Relaxed surfaces of SrNi2Ge (P63/mmc)

Miller indices refer to the conventional cell with roughly a = 4.0 Å, c = 10.1 Å. A slab's termination, or an adsorbate's site, needn't be the most stable one. Unless it was free, the lattice is the bulk crystal's, which may come from another functional.

A (0001) slab (4 Ge, 8 Ni and 4 Sr atoms), relaxed in r2SCAN:
16
Lattice="4.0916 0 0 0 7.0868 0 0 0 25.9019" pbc="T T F"
Sr 2.046 5.908 7.985
Ni 0 4.748 9.961
Ni 2.046 1.162 10.077
Ge 0 0.002 10.343
Ge 2.046 3.544 10.339
Ni 0 2.371 10.535
Ni 2.046 5.897 10.757
Sr 0 4.716 12.945
Sr 2.046 1.172 12.957
Ni 0 2.354 15.145
Ni 2.046 5.914 15.367
Ge 0 0.001 15.563
Ge 2.046 3.545 15.559
Ni 0 4.705 15.825
Ni 2.046 1.204 15.941
Sr 0 2.365 17.916

A (0001) slab (2 Ge, 4 Ni and 2 Sr atoms), relaxed in r2SCAN with the first 4 atoms held:
8
Lattice="4.0916 0 0 -2.0458 3.5434 0 0 0 23.6218" pbc="T T F"
Ni 2.046 1.181 9.98
Ge 0 0 10.325
Ni 0 2.362 10.671
Sr 2.046 1.181 12.951
Sr 0 2.362 7.826
Ni 0 2.362 15.281
Ge 0 0 15.591
Ni 2.046 1.181 15.782

A (10-13) slab (20 Ge, 40 Ni and 20 Sr atoms), relaxed in r2SCAN:
80
Lattice="4.0916 0 0 0 29.8858 0 0 0 27.8515" pbc="T T F"
Ge 0 0.195 8.097
Sr 2.046 2.76 8.601
Ni 2.046 22.201 8.644
Ni 0 7.297 8.655
Sr 0 17.717 8.777
Ni 2.046 29.337 8.825
Ge 2.046 6.282 9.047
Sr 2.046 9.753 9.02
Ni 0 14.318 8.967
Ge 0 21.195 9.037
Sr 0 24.668 9.014
Ni 2.046 13.16 9.181
Ni 0 28.026 9.207
Ni 2.046 19.975 9.529
Ni 0 5.087 9.561
Ge 2.046 27.327 10.112
Ge 0 12.405 10.206
Ni 2.046 4.727 10.841
Ni 0 19.691 10.874
Ni 2.046 11.791 11.214
Sr 2.046 15.128 11.217
Ni 0 26.702 11.226
Sr 0 0.188 11.269
Ge 0 3.656 11.436
Ge 2.046 18.596 11.441
Sr 0 7.26 11.604
Ni 0 10.485 11.582
Sr 2.046 22.179 11.595
Ni 2.046 25.429 11.575
Ni 2.046 2.621 12.047
Ni 0 17.552 12.034
Ge 2.046 9.907 12.678
Ge 0 24.825 12.676
Ni 0 2.263 13.365
Ni 2.046 17.191 13.355
Ni 0 9.309 13.749
Sr 0 12.571 13.719
Ni 2.046 24.229 13.735
Sr 2.046 27.488 13.724
Ge 2.046 1.17 13.926
Ge 0 16.113 13.926
Sr 2.046 4.738 14.128
Ni 2.046 7.996 14.117
Sr 0 19.654 14.132
Ni 0 22.916 14.102
Ni 0 0.076 14.486
Ni 2.046 15.034 14.496
Ge 0 7.4 15.176
Ge 2.046 22.318 15.173
Ni 0 14.673 15.817
Ni 2.046 29.604 15.805
Sr 0 24.965 16.248
Ni 2.046 6.796 16.276
Sr 2.046 10.046 16.256
Ni 0 21.74 16.27
Ge 2.046 13.629 16.41
Ge 0 28.569 16.416
Sr 0 2.151 16.582
Ni 0 5.523 16.625
Sr 2.046 17.097 16.635
Ni 2.046 20.434 16.638
Ni 0 12.534 16.977
Ni 2.046 27.498 17.01
Ge 0 19.82 17.645
Ge 2.046 4.898 17.739
Ni 2.046 12.25 18.323
Ni 0 27.138 18.291
Ni 0 4.2 18.644
Ni 2.046 19.065 18.671
Sr 0 7.557 18.837
Ge 0 11.03 18.815
Sr 2.046 22.472 18.832
Ge 2.046 25.943 18.804
Ni 0 17.907 18.884
Ni 2.046 2.888 19.027
Sr 0 14.508 19.075
Ni 2.046 10.024 19.207
Ni 0 24.928 19.197
Sr 2.046 29.465 19.251
Ge 0 2.145 19.754

A (11-24) slab (14 Ge, 28 Ni and 14 Sr atoms), relaxed in r2SCAN:
56
Lattice="7.0868 0 0 0 13.3136 0 0 0 25.5069" pbc="T T F"
Sr 2.334 3.814 7.832
Sr 4.753 10.471 7.832
Ni 5.929 0.17 7.882
Ni 1.158 6.827 7.882
Ge 3.568 0.466 8.018
Ge 3.519 7.123 8.018
Ni 1.224 0.642 8.238
Ni 5.863 7.298 8.238
Ni 4.661 5.477 9.336
Ni 2.426 12.134 9.336
Sr 5.92 2.518 9.483
Ge 7.033 5.754 9.546
Sr 1.167 9.175 9.483
Ge 0.054 12.411 9.546
Ni 2.344 6.044 9.788
Ni 4.743 12.701 9.788
Ni 1.162 4.237 10.91
Ni 5.925 10.894 10.91
Sr 2.342 1.214 11.092
Sr 4.745 7.871 11.092
Ge 3.525 4.493 11.155
Ge 3.562 11.149 11.155
Ni 5.886 4.778 11.362
Ni 1.201 11.435 11.362
Ni 4.736 2.985 12.545
Ni 2.35 9.642 12.545
Ge 0 3.254 12.753
Sr 1.194 6.583 12.753
Ge 0 9.911 12.753
Sr 5.893 13.239 12.753
Ni 2.35 3.523 12.962
Ni 4.736 10.18 12.962
Ni 1.201 1.73 14.145
Ni 5.886 8.387 14.145
Ge 3.562 2.016 14.352
Sr 4.745 5.295 14.415
Ge 3.525 8.673 14.352
Sr 2.342 11.951 14.415
Ni 5.925 2.271 14.597
Ni 1.162 8.928 14.597
Ni 4.743 0.464 15.719
Ni 2.344 7.121 15.719
Ge 0.054 0.754 15.96
Sr 1.167 3.99 16.024
Ge 7.033 7.411 15.96
Sr 5.92 10.647 16.024
Ni 2.426 1.031 16.171
Ni 4.661 7.688 16.171
Ni 5.863 5.867 17.269
Ni 1.224 12.524 17.269
Ge 3.519 6.043 17.489
Ge 3.568 12.7 17.489
Ni 1.158 6.339 17.625
Ni 5.929 12.995 17.625
Sr 4.753 2.694 17.675
Sr 2.334 9.351 17.675
